Relaxed surfaces of Pd4CuAl (C2/m)

Miller indices refer to the conventional cell with roughly a = 10.7 Å, b = 2.9 Å, c = 5.8 Å, beta = 105.6°. A slab's termination, or an adsorbate's site, needn't be the most stable one. Unless it was free, the lattice is the bulk crystal's, which may come from another functional.

A (310) slab (4 Al, 4 Cu and 16 Pd atoms), relaxed in RPBE:
24
Lattice="5.8342 0 0 1.4674 6.8111 0 0 0 21.1817" pbc="T T F"
Pd 2.935 2.737 7.212
Pd 5.824 2.722 7.238
Cu 1.46 4.9 7.205
Pd 1.517 0.219 7.306
Pd 4.321 0.235 7.307
Al 4.396 4.83 7.258
Al 2.919 0.017 9.439
Cu 5.832 0.023 9.427
Pd 2.944 4.655 9.377
Pd 5.821 4.66 9.38
Pd 1.488 2.171 9.59
Pd 4.352 2.176 9.603
Pd 2.949 6.537 11.578
Pd 5.813 6.542 11.591
Al 2.915 1.885 11.743
Cu 5.836 1.879 11.755
Pd 1.48 4.053 11.802
Pd 4.358 4.058 11.805
Pd 1.513 1.666 13.874
Pd 4.317 1.682 13.876
Al 2.905 3.883 13.924
Pd 1.478 5.991 13.944
Cu 5.842 3.813 13.976
Pd 4.367 5.976 13.97

A (310) slab with CO added as an adsorbate (4 Al, 1 C, 4 Cu, 1 O and 16 Pd atoms), relaxed in RPBE with the first 12 atoms held:
26
Lattice="5.8342 0 0 1.4674 6.8111 0 0 0 21.1817" pbc="T T F"
Pd 2.935 2.737 5.962
Pd 5.824 2.722 5.988
Al 4.396 4.83 6.008
Cu 1.46 4.9 5.955
Pd 1.517 0.219 6.056
Pd 4.321 0.235 6.057
Pd 2.944 4.655 8.127
Pd 5.821 4.66 8.13
Al 2.919 0.017 8.189
Cu 5.832 0.023 8.177
Pd 1.488 2.171 8.34
Pd 4.352 2.176 8.353
Pd 2.943 6.581 10.316
Pd 5.818 6.577 10.336
Pd 1.46 4.095 10.486
Pd 4.374 4.093 10.476
Al 2.917 1.932 10.613
Cu 5.833 1.912 10.646
Al 2.925 4.771 12.445
Cu 5.816 4.711 12.575
Pd 0.023 0.013 12.716
Pd 2.914 0.096 12.787
Pd 1.518 2.535 12.849
Pd 4.311 2.53 12.857
C 2.903 1.628 14.221
O 2.896 1.615 15.403

A (310) slab with CO added as an adsorbate (4 Al, 1 C, 4 Cu, 1 O and 16 Pd atoms), relaxed in RPBE with the first 12 atoms held:
26
Lattice="5.8342 0 0 1.4674 6.8111 0 0 0 21.1817" pbc="T T F"
Pd 2.935 2.737 5.962
Pd 5.824 2.722 5.988
Al 4.396 4.83 6.008
Cu 1.46 4.9 5.955
Pd 1.517 0.219 6.056
Pd 4.321 0.235 6.057
Pd 2.944 4.655 8.127
Pd 5.821 4.66 8.13
Al 2.919 0.017 8.189
Cu 5.832 0.023 8.177
Pd 1.488 2.171 8.34
Pd 4.352 2.176 8.353
Pd 2.942 6.544 10.341
Pd 5.805 6.57 10.312
Al 2.904 1.906 10.475
Cu 5.838 1.899 10.494
Pd 1.475 4.085 10.57
Pd 4.355 4.058 10.592
Pd 1.537 1.771 12.602
Pd 4.37 1.764 12.681
Al 2.904 3.948 12.688
Cu 5.859 3.892 12.747
Pd 1.462 6.101 12.738
Pd 4.399 6.08 12.752
C 4.37 0.082 14.058
O 4.383 0.097 15.241
